Relaxed surfaces of Pd20Te7 (R-3)

Miller indices refer to the conventional cell with roughly a = 11.9 Å, c = 11.3 Å. A slab's termination, or an adsorbate's site, needn't be the most stable one. Unless it was free, the lattice is the bulk crystal's, which may come from another functional.

A (01-12) slab (40 Pd and 14 Te atoms), relaxed in RPBE with the first 26 atoms held:
54
Lattice="7.977 0 0 0 12.1166 0 0 0 23.8529" pbc="T T F"
Pd 6.648 8.851 9.881
Pd 7.744 0.939 10.08
Pd 4.049 7.416 10.125
Pd 2.324 2.789 10.27
Te 1.279 7.689 10.297
Pd 4.793 1.264 10.584
Pd 7.098 6.058 10.609
Pd 4.586 4.623 11.011
Te 7.808 3.474 11.09
Pd 3.796 10.196 11.131
Pd 0.898 10.267 11.051
Te 6.321 11.164 11.406
Pd 1.8 5.401 11.67
Pd 1.876 0.657 12.183
Te 5.331 7.011 12.447
Pd 7.857 7.979 12.722
Pd 7.067 1.436 12.842
Te 3.844 2.584 12.763
Pd 2.777 7.908 12.802
Pd 4.554 0 13.244
Pd 6.859 4.795 13.269
Pd 1.351 3.27 13.583
Te 2.397 10.486 13.556
Pd 7.604 10.759 13.728
Pd 3.909 5.119 13.773
Pd 5.005 9.323 13.972
Te 6.616 0.874 7.357
Pd 2.857 6.676 7.704
Te 5.028 8.465 7.728
Pd 4.048 1.677 7.929
Pd 1.077 1.918 7.857
Pd 0.178 7.469 7.969
Pd 5.751 5.933 8.218
Pd 0.106 10.879 8.281
Te 3.644 4.26 8.423
Pd 2.587 9.4 8.634
Pd 5.13 11.101 8.643
Pd 0.846 4.745 8.706
Pd 6.301 3.175 8.894
Te 2.41 12.042 9.228
Te 1.265 6.133 14.625
Pd 5.351 2.883 14.959
Pd 2.83 1.313 15.147
Pd 6.523 7.074 15.21
Pd 1.089 8.775 15.219
Te 0.032 1.799 15.43
Pd 5.902 0.126 15.635
Pd 3.57 7.296 15.572
Pd 7.604 4.381 15.924
Pd 3.497 10.706 15.884
Pd 2.599 4.14 15.996
Te 6.625 9.71 16.124
Pd 0.819 11.498 16.149
Te 5.037 5.184 16.496

A (01-12) slab (40 Pd and 14 Te atoms), relaxed in RPBE with the first 35 atoms held:
54
Lattice="7.977 0 0 0 12.1166 0 0 0 23.8529" pbc="T T F"
Te 6.616 0.874 6.107
Pd 2.857 6.676 6.454
Te 5.028 8.465 6.478
Pd 1.077 1.918 6.607
Pd 4.048 1.677 6.679
Pd 0.178 7.469 6.719
Pd 5.751 5.933 6.968
Pd 0.106 10.879 7.031
Te 3.644 4.26 7.173
Pd 2.587 9.4 7.384
Pd 5.13 11.101 7.393
Pd 0.846 4.745 7.456
Pd 6.301 3.175 7.644
Te 2.41 12.042 7.978
Pd 6.648 8.851 8.631
Pd 7.744 0.939 8.83
Pd 4.049 7.416 8.875
Pd 2.324 2.789 9.02
Te 1.279 7.689 9.047
Pd 4.793 1.264 9.334
Pd 7.098 6.058 9.359
Te 7.808 3.474 9.84
Pd 4.586 4.623 9.761
Pd 0.898 10.267 9.801
Pd 3.796 10.196 9.881
Te 6.321 11.164 10.156
Pd 1.8 5.401 10.42
Pd 1.876 0.657 10.933
Te 5.331 7.011 11.197
Te 3.844 2.584 11.513
Pd 7.857 7.979 11.472
Pd 7.067 1.436 11.592
Pd 2.777 7.908 11.552
Pd 4.554 0 11.994
Pd 6.859 4.795 12.019
Pd 1.313 3.232 12.222
Te 2.405 10.496 12.339
Pd 7.582 10.712 12.383
Pd 4.007 5.133 12.465
Pd 5.117 9.213 12.778
Te 1.265 6.109 13.33
Pd 5.364 2.869 13.701
Pd 2.849 1.341 13.885
Pd 1.1 8.743 13.942
Pd 6.576 7.029 14.02
Te 0.092 1.801 14.169
Pd 5.993 0.12 14.34
Pd 3.583 7.231 14.302
Pd 2.617 4.145 14.64
Pd 3.612 10.724 14.608
Pd 7.62 4.357 14.673
Pd 0.899 11.47 14.784
Te 6.697 9.708 14.9
Te 5.055 5.15 15.258

A (01-12) slab with H added as an adsorbate (1 H, 40 Pd and 14 Te atoms), relaxed in RPBE with the first 35 atoms held:
55
Lattice="7.977 0 0 0 12.1166 0 0 0 23.8529" pbc="T T F"
Te 6.616 0.874 6.107
Pd 2.857 6.676 6.454
Te 5.028 8.465 6.478
Pd 1.077 1.918 6.607
Pd 4.048 1.677 6.679
Pd 0.178 7.469 6.719
Pd 5.751 5.933 6.968
Pd 0.106 10.879 7.031
Te 3.644 4.26 7.173
Pd 2.587 9.4 7.384
Pd 5.13 11.101 7.393
Pd 0.846 4.745 7.456
Pd 6.301 3.175 7.644
Te 2.41 12.042 7.978
Pd 6.648 8.851 8.631
Pd 7.744 0.939 8.83
Pd 4.049 7.416 8.875
Pd 2.324 2.789 9.02
Te 1.279 7.689 9.047
Pd 4.793 1.264 9.334
Pd 7.098 6.058 9.359
Te 7.808 3.474 9.84
Pd 4.586 4.623 9.761
Pd 0.898 10.267 9.801
Pd 3.796 10.196 9.881
Te 6.321 11.164 10.156
Pd 1.8 5.401 10.42
Pd 1.876 0.657 10.933
Te 5.331 7.011 11.197
Te 3.844 2.584 11.513
Pd 7.857 7.979 11.472
Pd 7.067 1.436 11.592
Pd 2.777 7.908 11.552
Pd 4.554 0 11.994
Pd 6.859 4.795 12.019
Pd 1.318 3.231 12.224
Te 2.405 10.469 12.292
Pd 7.594 10.72 12.394
Pd 3.996 5.144 12.464
Pd 5.11 9.231 12.757
Te 1.236 6.134 13.325
Pd 5.357 2.899 13.695
Pd 2.812 1.341 13.932
Pd 6.544 7.047 14.007
Pd 1.085 8.773 13.95
Te 0.054 1.846 14.16
Pd 6.016 0.144 14.325
Pd 3.561 7.25 14.298
Pd 2.587 4.184 14.639
Pd 3.636 10.708 14.606
Pd 7.599 4.393 14.693
Te 6.661 9.73 14.901
Pd 0.879 11.516 14.863
H 2.622 12.084 15.185
Te 5.032 5.171 15.26

A (01-12) slab with H added as an adsorbate (1 H, 40 Pd and 14 Te atoms), relaxed in RPBE with the first 35 atoms held:
55
Lattice="7.977 0 0 0 12.1166 0 0 0 23.8529" pbc="T T F"
Te 6.616 0.874 6.107
Pd 2.857 6.676 6.454
Te 5.028 8.465 6.478
Pd 1.077 1.918 6.607
Pd 4.048 1.677 6.679
Pd 0.178 7.469 6.719
Pd 5.751 5.933 6.968
Pd 0.106 10.879 7.031
Te 3.644 4.26 7.173
Pd 2.587 9.4 7.384
Pd 5.13 11.101 7.393
Pd 0.846 4.745 7.456
Pd 6.301 3.175 7.644
Te 2.41 12.042 7.978
Pd 6.648 8.851 8.631
Pd 7.744 0.939 8.83
Pd 4.049 7.416 8.875
Pd 2.324 2.789 9.02
Te 1.279 7.689 9.047
Pd 4.793 1.264 9.334
Pd 7.098 6.058 9.359
Te 7.808 3.474 9.84
Pd 4.586 4.623 9.761
Pd 0.898 10.267 9.801
Pd 3.796 10.196 9.881
Te 6.321 11.164 10.156
Pd 1.8 5.401 10.42
Pd 1.876 0.657 10.933
Te 5.331 7.011 11.197
Te 3.844 2.584 11.513
Pd 7.857 7.979 11.472
Pd 7.067 1.436 11.592
Pd 2.777 7.908 11.552
Pd 4.554 0 11.994
Pd 6.859 4.795 12.019
Pd 1.327 3.199 12.267
Te 2.381 10.482 12.282
Pd 7.549 10.737 12.406
Pd 3.996 5.144 12.468
Pd 5.088 9.23 12.775
Te 1.26 6.128 13.335
Pd 5.365 2.906 13.704
Pd 2.874 1.314 13.954
Pd 6.571 7.046 14.003
Pd 1.106 8.778 13.954
Te -0.001 1.801 14.17
Pd 3.573 7.269 14.312
Pd 5.826 0.121 14.442
Pd 2.611 4.174 14.651
Pd 7.62 4.378 14.676
Pd 3.466 10.618 14.652
Pd 0.772 11.494 14.832
H 3.992 0.254 14.888
Te 6.673 9.698 14.899
Te 5.05 5.184 15.256

A (01-12) slab with H added as an adsorbate (1 H, 40 Pd and 14 Te atoms), relaxed in RPBE with the first 35 atoms held:
55
Lattice="7.977 0 0 0 12.1166 0 0 0 23.8529" pbc="T T F"
Te 6.616 0.874 6.107
Pd 2.857 6.676 6.454
Te 5.028 8.465 6.478
Pd 1.077 1.918 6.607
Pd 4.048 1.677 6.679
Pd 0.178 7.469 6.719
Pd 5.751 5.933 6.968
Pd 0.106 10.879 7.031
Te 3.644 4.26 7.173
Pd 2.587 9.4 7.384
Pd 5.13 11.101 7.393
Pd 0.846 4.745 7.456
Pd 6.301 3.175 7.644
Te 2.41 12.042 7.978
Pd 6.648 8.851 8.631
Pd 7.744 0.939 8.83
Pd 4.049 7.416 8.875
Pd 2.324 2.789 9.02
Te 1.279 7.689 9.047
Pd 4.793 1.264 9.334
Pd 7.098 6.058 9.359
Te 7.808 3.474 9.84
Pd 4.586 4.623 9.761
Pd 0.898 10.267 9.801
Pd 3.796 10.196 9.881
Te 6.321 11.164 10.156
Pd 1.8 5.401 10.42
Pd 1.876 0.657 10.933
Te 5.331 7.011 11.197
Te 3.844 2.584 11.513
Pd 7.857 7.979 11.472
Pd 7.067 1.436 11.592
Pd 2.777 7.908 11.552
Pd 4.554 0 11.994
Pd 6.859 4.795 12.019
Pd 1.321 3.208 12.236
Te 2.391 10.491 12.305
Pd 7.567 10.74 12.397
Pd 4.031 5.123 12.483
Pd 5.123 9.234 12.758
Te 1.264 6.126 13.331
Pd 5.331 2.859 13.787
Pd 2.872 1.315 13.95
Pd 6.585 7.046 14.005
Pd 1.102 8.768 13.95
Te 0.055 1.804 14.176
Pd 3.584 7.272 14.296
Pd 5.872 0.102 14.413
H 4.544 1.331 14.631
Pd 2.593 4.186 14.645
Pd 3.506 10.589 14.618
Pd 7.61 4.372 14.666
Pd 0.814 11.481 14.819
Te 6.681 9.685 14.912
Te 5.052 5.205 15.259

A (01-12) slab (60 Pd and 21 Te atoms), relaxed in r2SCAN with the first 29 atoms held:
81
Lattice="7.8588 0 0 0 11.9622 0 0 0 28.7881" pbc="T T F"
Pd 1.842 5.362 11.762
Pd 1.894 0.619 12.083
Te 5.309 6.966 12.432
Te 3.873 2.57 12.723
Pd 2.787 7.879 12.703
Pd 7.023 1.332 12.806
Pd 7.825 7.833 12.78
Pd 4.523 0 13.195
Pd 6.883 4.749 13.292
Pd 1.382 3.16 13.466
Te 2.374 10.377 13.537
Pd 7.48 10.565 13.727
Pd 3.998 5.058 13.754
Pd 4.896 9.233 13.961
Te 1.245 5.981 14.394
Pd 5.453 2.729 14.827
Pd 6.352 6.904 15.034
Pd 2.869 1.397 15.061
Te 0.117 1.585 15.252
Pd 1.109 8.802 15.322
Pd 3.467 7.214 15.496
Pd 5.826 0 15.594
Pd 2.525 4.13 16.008
Pd 3.326 10.631 15.982
Pd 7.563 4.083 16.085
Te 6.477 9.393 16.065
Te 5.04 4.996 16.356
Pd 0.597 11.343 16.705
Pd 0.649 6.6 17.026
Te 6.6 0.852 7.418
Te 5.005 8.265 7.781
Pd 4.053 1.593 7.987
Pd 2.669 6.59 7.963
Pd 7.764 7.227 8.009
Pd 1.143 1.856 8.123
Pd 5.5 5.695 8.335
Te 3.419 4.087 8.365
Pd 0.209 10.777 8.457
Pd 2.669 9.312 8.728
Pd 5.116 10.952 8.652
Pd 0.765 4.618 8.799
Pd 6.196 3.08 8.953
Te 2.47 11.871 9.344
Pd 6.537 8.838 9.889
Te 1.321 7.506 10.141
Pd 7.492 0.883 10.156
Pd 4.104 7.38 10.21
Pd 2.347 2.853 10.475
Pd 4.695 1.149 10.625
Pd 7.01 6.03 10.622
Pd 4.564 4.553 10.889
Te 7.675 3.427 11.096
Pd 0.964 9.97 11.148
Pd 3.841 10.072 11.165
Te 6.292 10.962 11.461
Te 4.057 1 17.327
Pd 6.508 1.89 17.623
Pd 1.527 1.992 17.64
Te 2.675 8.535 17.692
Pd 5.786 7.409 17.899
Pd 3.34 5.932 18.166
Pd 5.654 10.813 18.163
Pd 0.144 9.109 18.313
Te 1.17 4.457 18.647
Pd 6.246 4.582 18.578
Pd 2.858 11.08 18.632
Pd 3.813 3.124 18.899
Te 0.021 0.092 19.444
Pd 4.153 8.882 19.835
Pd 1.726 7.344 19.989
Pd 5.233 1.01 20.136
Pd 7.68 2.651 20.06
Pd 2.282 1.185 20.331
Te 6.931 7.876 20.423
Pd 4.85 6.267 20.453
Pd 1.348 10.106 20.665
Pd 2.586 4.735 20.779
Pd 7.68 5.372 20.825
Pd 6.297 10.369 20.801
Te 5.345 3.697 21.007
Te 3.75 11.11 21.37

A (02-21) slab (60 Pd and 21 Te atoms), relaxed in r2SCAN with the first 27 atoms held:
81
Lattice="10.1954 0 0 -3.1778 9.6875 0 0 0 27.8576" pbc="T T F"
Pd 3.081 1.67 11.845
Te 7.933 0.423 11.97
Pd 4.572 6.36 12.144
Pd 7.796 3.26 12.223
Pd 0.608 8.671 12.232
Pd 0.25 1.463 12.644
Te 5.098 3.693 12.67
Pd -0.25 5.923 12.697
Pd 2.399 4.126 13.117
Pd 6.41 8.402 13.108
Pd 5.624 1.025 13.197
Te 2.263 6.962 13.371
Pd 7.114 5.715 13.495
Te 2.202 0.362 14.033
Pd 8.231 1.423 14.452
Te -1.107 3.975 14.463
Pd 4.164 5.509 14.831
Pd 4.066 8.456 14.842
Pd 3.804 2.286 14.947
Pd -1.252 7.528 14.909
Pd 6.35 3.55 15.136
Pd 1.293 8.792 15.098
Pd 1.032 2.622 15.203
Pd 0.933 5.57 15.215
Te 6.205 7.103 15.582
Pd -3.134 9.656 15.594
Te 6.073 1.029 16.013
Te -0.163 6.281 7.09
Te -0.22 0.74 7.446
Pd 6.061 7.901 7.711
Pd -0.53 3.598 7.898
Pd 1.549 8.155 7.942
Pd -1.393 8.737 7.912
Pd 4.924 4.967 8.08
Pd 4.53 2.17 8.225
Te 6.97 3.287 8.217
Pd 1.886 5.108 8.337
Pd 7.773 5.898 8.255
Pd 7.448 0.395 8.369
Te 3.773 7.142 8.712
Pd 1.747 2.029 8.766
Te 3.66 0.19 9.605
Pd -0.182 7.132 9.84
Pd 9.347 1.597 10.024
Pd 3.726 3.864 10.259
Pd -1.026 4.578 10.349
Pd 6.198 1.988 10.401
Pd 5.661 8.244 10.352
Pd 6.371 4.909 10.476
Pd 2.811 8.862 10.524
Pd -1.952 9.442 10.648
Te 1.176 3.448 10.877
Pd 2.116 6.092 10.898
Te 7.864 6.918 11.273
Pd 8.152 5.297 16.571
Pd 2.593 0.362 16.749
Te 2.832 4.151 16.674
Pd 2.825 6.988 16.944
Pd 8.828 2.514 16.955
Pd 5.304 5.079 17.308
Te -0.001 7.368 17.393
Pd 4.786 9.406 17.354
Pd 4.352 2.298 17.726
Pd 0.54 4.702 17.837
Pd -2.572 7.894 17.812
Pd 1.951 9.37 18.14
Te 0.426 1.001 18.225
Te 7.309 4.176 18.883
Pd 6.945 1.607 19.189
Pd 3.057 5.263 19.2
Te 3.852 7.798 19.419
Pd -0.733 9.323 19.443
Pd 2.159 2.598 19.591
Pd -1.263 6.061 19.56
Pd 6.079 6.445 19.577
Pd -0.69 2.936 19.663
Pd 1.206 7.267 19.763
Pd 6.033 9.271 19.784
Pd 5.046 3.718 19.982
Te 4.364 1.215 20.282
Te 0.914 4.776 20.737

A (0001) slab (60 Pd and 21 Te atoms), relaxed in r2SCAN:
81
Lattice="11.9622 0 0 5.9811 10.3596 0 0 0 25.2225" pbc="T T F"
Pd 2.453 0.46 7.722
Pd 10.337 1.894 7.722
Pd 5.153 8.005 7.722
Pd 7.559 1.282 7.833
Pd 3.312 3.172 7.833
Pd 7.073 5.905 7.833
Te 12.835 2.48 8.402
Pd 5.981 3.453 8.433
Te 7.693 8.363 8.402
Te 15.359 9.875 8.402
Te 4.937 1.061 8.526
Te 8.575 3.745 8.526
Pd 11.147 4.486 8.526
Te 4.432 5.553 8.526
Pd 14.465 7.411 8.526
Pd 10.274 8.822 8.526
Te 11.962 6.906 9.107
Pd 0 0 9.153
Pd 13.937 4.821 9.611
Pd 9.169 6.239 9.611
Pd 12.781 9.659 9.611
Pd 2.88 0.042 10.386
Pd 10.486 2.474 10.386
Pd 4.577 7.844 10.386
Pd 7.394 2.201 10.542
Pd 4.19 2.856 10.542
Pd 6.359 5.303 10.542
Pd 13.312 2.366 11.001
Pd 7.355 8.008 11.001
Pd 15.22 10.345 11.001
Pd 11.245 5.183 11.214
Pd 13.813 7.146 11.214
Pd 10.829 8.389 11.214
Pd 0 0 11.86
Pd 5.235 0.76 12.006
Pd 8.687 4.153 12.006
Pd 4.022 5.446 12.006
Te 13.535 4.704 12.346
Te 9.268 6.645 12.346
Te 13.083 9.37 12.346
Te 5.981 3.453 12.611
Te 2.694 0.261 12.877
Te 10.389 2.202 12.877
Te 4.861 7.896 12.877
Pd 7.94 1.46 13.217
Pd 3.276 2.753 13.217
Pd 6.727 6.146 13.217
Pd 11.962 6.906 13.362
Pd 12.68 1.723 14.008
Pd 7.114 8.877 14.008
Pd 16.092 10.12 14.008
Pd 10.613 4.541 14.221
Pd 14.686 6.921 14.221
Pd 10.588 9.258 14.221
Pd 5.603 1.604 14.68
Pd 7.772 4.051 14.68
Pd 4.568 4.705 14.68
Pd 13.439 4.433 14.836
Pd 9.082 6.865 14.836
Pd 13.366 9.422 14.836
Pd 2.793 0.668 15.612
Pd 9.987 2.085 15.612
Pd 5.163 7.607 15.612
Te 0 0 16.115
Pd 11.962 6.906 16.07
Te 7.53 1.353 16.697
Pd 12.777 2.42 16.696
Te 3.388 3.162 16.697
Te 7.025 5.845 16.697
Pd 7.669 8.444 16.696
Pd 15.44 9.855 16.696
Pd 5.981 3.453 16.789
Te 11.089 4.426 16.821
Te 14.547 7.391 16.821
Te 10.251 8.903 16.821
Pd 4.89 1.001 17.39
Pd 8.651 3.734 17.39
Pd 4.403 5.625 17.39
Pd 13.587 5.013 17.5
Pd 9.51 6.446 17.5
Pd 12.79 9.261 17.5

A (3-2-12) slab (80 Pd and 28 Te atoms), relaxed in r2SCAN with the first 41 atoms held:
108
Lattice="10.1954 0 0 -1.9199 14.1834 0 0 0 27.4159" pbc="T T F"
Pd 0.526 0.263 11.441
Pd 1.925 6.699 11.565
Pd 0.479 9.626 11.562
Te 0.975 3.065 11.714
Te 7.168 10.951 11.844
Te 3.178 9.139 11.949
Te 0.915 13.166 11.92
Te 5.44 5.112 11.977
Te -0.813 7.327 12.054
Te 7.3 1.029 12.184
Pd 5.876 8.652 12.336
Pd 4.43 11.579 12.333
Pd 7.749 3.832 12.456
Pd 5.142 2.544 12.729
Pd 2.928 4.339 12.946
Pd 0.096 5.114 13.231
Pd -0.888 11.555 13.262
Pd 6.963 13.286 13.379
Pd 9.569 1.966 13.539
Pd 4.111 6.811 13.544
Pd 7.342 6.423 13.567
Pd 1.885 11.267 13.572
Pd 2.57 14.131 13.732
Pd 2.146 1.679 13.849
Pd 1.162 8.119 13.881
Pd 8.526 8.894 14.165
Pd 6.311 10.689 14.383
Pd 3.704 9.402 14.655
Pd 7.023 1.655 14.778
Pd 5.577 4.582 14.776
Te 4.153 12.204 14.927
Te 2.07 5.907 15.057
Te 6.013 8.121 15.134
Te 0.343 0.068 15.191
Te 8.275 4.095 15.162
Te 4.285 2.282 15.268
Te 0.282 10.168 15.397
Pd 0.779 3.607 15.549
Pd -0.668 6.534 15.546
Pd 0.732 12.971 15.67
Pd 8.32 11.683 15.942
Pd 9.451 2.109 7.481
Pd 3.089 4.05 7.634
Pd 0.408 4.617 8.165
Pd 8.309 6.486 8.255
Te 6.132 7.963 8.434
Te 8.011 3.933 8.499
Pd 7.532 0.429 8.643
Te 4.053 1.839 8.621
Pd 6.973 11.816 8.567
Pd 5.749 5.232 8.711
Te 0.29 10.156 8.686
Te -1.899 14.082 8.718
Te 2.327 6.267 8.822
Te 4.309 12.298 8.78
Pd 1.435 2.234 9.107
Pd 0.763 13.787 9.234
Pd 2.617 8.939 9.338
Pd 0.152 7.616 9.488
Pd 8.05 9.36 9.612
Pd 5.186 10.041 9.915
Pd 6.129 2.554 10.003
Pd 2.176 11.515 10.243
Pd 3.677 4.207 10.254
Pd -0.939 11.832 10.346
Pd 8.937 2.188 10.396
Pd 4.433 7.1 10.369
Pd 9.411 5.035 10.584
Pd 7.17 6.818 10.741
Pd 6.19 13.118 10.781
Pd 3.452 13.974 10.803
Pd 3.188 1.578 11.216
Pd 6.029 13.466 16.285
Pd 4.189 6.709 16.441
Pd 5.183 0.136 16.474
Pd 9.18 1.768 16.612
Pd 1.898 8.335 16.616
Pd 2.269 1.421 16.73
Pd 6.896 6.124 16.739
Pd 2.551 11.074 16.737
Pd 7.788 9.027 16.85
Pd 6.333 3.01 17.045
Pd 3.638 4.03 17.107
Pd 5.469 10.657 17.095
Pd 1.399 5.634 17.504
Pd 8.942 4.393 17.687
Pd -1.501 13.729 17.91
Pd -0.066 11.024 17.975
Te -0.606 7.368 18.075
Pd 1.44 13.276 18.335
Pd 1.038 3.117 18.524
Te 7.558 11.402 18.543
Pd 4.07 12.558 18.507
Te 6.798 0.857 18.607
Pd 5.781 8.107 18.553
Pd 4.319 1.852 18.747
Te 3.544 9.752 18.837
Te 5.283 5.442 18.86
Pd 3.179 7.148 19.029
Pd 9.177 1.579 19.326
Pd 1.048 8.938 19.257
Te 1.964 0.918 19.523
Pd 8.322 9.089 19.518
Pd 6.946 3.469 19.614
Pd 7.83 6.205 19.553
Pd 2.986 4.495 19.686
Pd 0.708 6.167 20.029
Te 9.421 4.056 20.388

A (11-23) slab (80 Pd and 28 Te atoms), relaxed in r2SCAN with the first 42 atoms held:
108
Lattice="7.8588 0 0 -1.2454 18.6118 0 0 0 27.6026" pbc="T T F"
Pd -0.597 12.828 11.409
Te 1.382 14.879 11.507
Pd 4.392 17.131 11.478
Pd 4.581 6.085 11.781
Pd 1.507 17.552 11.841
Pd 4.533 13.707 11.916
Pd 6.75 15.646 12.067
Te 0 0 12.213
Pd -0.137 2.966 12.358
Pd 2.081 4.904 12.509
Pd 5.107 1.06 12.585
Pd 2.033 12.527 12.645
Pd 2.221 1.481 12.948
Te 5.231 3.733 12.918
Pd 7.21 5.783 13.016
Te 2.819 7.507 13.237
Pd 5.334 8.436 13.342
Pd 0.296 8.46 13.256
Te -0.117 11.09 13.396
Pd 4.989 11.321 13.529
Pd 2.963 15.592 13.494
Pd 2.405 10.099 14.108
Pd 0.379 14.37 14.073
Te 5.485 14.601 14.207
Pd 5.072 17.231 14.347
Pd 0.034 17.255 14.26
Te 2.549 18.184 14.366
Pd 7.262 1.296 14.586
Te 1.382 3.346 14.685
Pd 4.392 5.598 14.655
Pd 1.507 6.019 15.018
Pd 3.335 13.164 14.958
Pd 4.533 2.175 15.094
Pd 6.75 4.113 15.244
Te 6.613 7.079 15.39
Pd 6.477 10.045 15.536
Pd 0.835 11.984 15.686
Pd 2.033 0.994 15.822
Pd 3.861 8.139 15.762
Pd 0.976 8.56 16.125
Te 3.986 10.812 16.095
Pd 5.965 12.863 16.194
Te 0.137 0.501 7.772
Te 5.188 4.28 7.849
Pd 2.753 0.085 7.882
Pd 5.237 1.611 7.895
Pd 2.82 2.944 8.232
Pd -0.193 3.065 8.245
Te 2.476 7.785 8.283
Pd 5.603 10 8.584
Pd 4.77 17.623 8.646
Pd 5.727 6.841 8.713
Pd 0.462 5.948 8.755
Pd 2.649 10.398 8.794
Pd 0.144 8.801 9.04
Te 0.02 11.611 8.957
Pd -0.21 14.532 9.312
Pd 3.334 5.522 9.391
Pd 5.236 12.582 9.444
Pd 2.373 16.252 9.462
Te 5.092 15.214 9.649
Pd -0.445 17.277 9.707
Pd 2.295 13.065 9.777
Te 4.116 0.352 9.996
Pd 1.557 1.316 10.197
Te 1.287 3.98 10.205
Pd 6.641 1.35 10.293
Pd 6.224 4.329 10.278
Pd 4.106 8.478 10.3
Pd 3.768 2.992 10.895
Pd 1.627 7.314 10.941
Te 6.722 7.514 11.011
Te 3.789 11.143 11.098
Pd 6.272 10.125 11.25
Pd 1.221 10.255 11.185
Pd 4.147 15.436 16.418
Pd -0.904 15.566 16.353
Te 1.579 14.548 16.505
Te 6.505 18.177 16.592
Pd 2.845 4.087 16.708
Pd 3.741 18.377 16.662
Pd 0.389 2.751 17.325
Pd -0.027 5.729 17.309
Pd 1.262 17.213 17.303
Te 5.326 3.099 17.398
Pd 5.057 5.763 17.406
Te 2.497 6.727 17.607
Pd 3.073 12.626 17.825
Pd 5.813 8.414 17.896
Te 0.275 10.477 17.954
Pd 2.995 9.439 18.141
Pd 3.279 1.558 18.211
Pd 0.132 13.109 18.159
Pd 5.578 11.159 18.291
Te 5.348 14.08 18.646
Pd 5.224 16.89 18.563
Pd 6.151 1.131 18.848
Pd 2.719 15.293 18.808
Pd 0.886 0.238 18.889
Pd 0.598 8.068 18.957
Pd -0.235 15.691 19.019
Te 2.892 17.906 19.319
Pd 6.807 4.014 19.357
Pd 3.794 4.136 19.371
Pd 1.376 5.468 19.708
Pd 3.861 6.995 19.721
Te 1.426 2.799 19.753
Te 6.476 6.578 19.831

A (2-1-13) slab (80 Pd and 28 Te atoms), relaxed in r2SCAN with the first 39 atoms held:
108
Lattice="7.8588 0 0 1.2454 18.6118 0 0 0 27.9383" pbc="T T F"
Pd 7.597 14.878 11.654
Pd 0.949 11.88 11.918
Pd 3.77 11.945 11.856
Pd 4.712 15.054 12.182
Pd 1.382 4.606 12.325
Te 5.309 8.55 12.339
Te 6.286 12.688 12.422
Pd 2.354 16.631 12.436
Pd 6.883 6.184 12.579
Pd 2.787 9.358 12.843
Pd 7.825 9.293 12.905
Pd 3.998 6.36 13.107
Te 7.722 17.003 13.309
Pd 2.869 2.483 13.395
Pd 5.826 0.994 13.537
Pd 5.453 3.829 13.523
Pd 1.894 14.056 13.494
Te 7.975 2.613 13.628
Pd 4.572 18.219 13.558
Te 1.245 7.079 13.969
Te 2.374 11.545 14.31
Pd 0.597 0.102 14.444
Pd 4.896 10.33 14.415
Pd 4.523 13.164 14.401
Pd 7.023 14.551 14.38
Pd 7.48 11.675 14.543
Te 3.873 15.767 14.629
Pd 6.352 7.799 14.832
Pd 2.525 4.866 15.033
Pd 7.563 4.8 15.095
Pd 3.467 7.975 15.359
Te 4.064 1.47 15.516
Pd 1.382 16.139 15.502
Te 5.04 5.609 15.599
Pd 1.109 9.552 15.613
Pd 6.883 17.716 15.756
Pd 1.541 2.279 16.02
Pd 6.579 2.214 16.082
Pd 3.998 17.892 16.284
Te 3.657 6.962 7.679
Te 2.541 2.414 7.765
Pd 2.853 9.479 7.876
Pd 5.649 8.653 8.122
Pd 8.001 10.146 8.146
Te 4.951 11.198 8.172
Pd 6.011 5.794 8.368
Pd 1.096 7.414 8.523
Pd 7.923 3.255 8.58
Pd 3.828 0.321 8.889
Pd 1.013 0.403 8.876
Pd 2.462 4.902 8.948
Pd 4.856 3.335 9
Te 6.377 1.166 9.139
Te 6.546 15.61 9.072
Pd 2.577 11.862 9.352
Pd 8.033 13.34 9.453
Pd 5.067 13.494 9.739
Pd 4.003 16.325 9.75
Pd 1.145 16.426 9.818
Te 7.888 5.48 10.049
Pd 4.262 6.762 10.291
Pd 4.096 9.637 10.333
Te 1.305 9.712 10.335
Pd 6.554 11.085 10.295
Pd 6.972 8.093 10.361
Pd 2.032 2.553 10.507
Te 2.465 14.24 10.571
Te 3.619 18.565 11.117
Pd 7.016 3.076 11.206
Pd 6.191 17.338 11.158
Pd 4.595 1.597 11.275
Pd 7.429 0.194 11.358
Te 3.938 4.257 11.407
Pd 1.743 7.224 11.356
Te 6.465 9.942 16.507
Pd 0.715 6.922 16.628
Pd 3.014 13.989 16.637
Pd 3.262 11.13 16.694
Pd 5.452 15.484 16.699
Pd 5.734 12.542 16.75
Te 7.964 14.181 16.839
Te 1.335 18.547 17.332
Pd 8.343 11.671 17.451
Te 1.192 4.429 17.588
Pd 6.232 4.488 17.584
Pd 3.357 5.996 17.599
Pd 5.96 7.368 17.627
Pd 3.793 3.014 17.695
Te 2.539 8.679 17.85
Pd 2.688 16.37 18.136
Pd 7.7 16.492 18.146
Pd 5.323 0.639 18.225
Pd 2.369 0.746 18.516
Pd 7.812 2.29 18.578
Pd 7.905 9.136 18.638
Pd 5.214 10.508 18.707
Te 4.001 12.912 18.896
Te 5.152 17.087 18.91
Pd 1.517 13.879 18.995
Pd 6.407 14.148 18.971
Pd 2.37 10.853 19.274
Pd 1.519 6.847 19.536
Pd 4.205 8.146 19.693
Te 5.475 2.926 19.767
Pd 2.39 4.123 19.798
Pd 4.776 5.449 19.83
Pd 7.569 4.767 19.964
Te 6.716 7.267 20.206
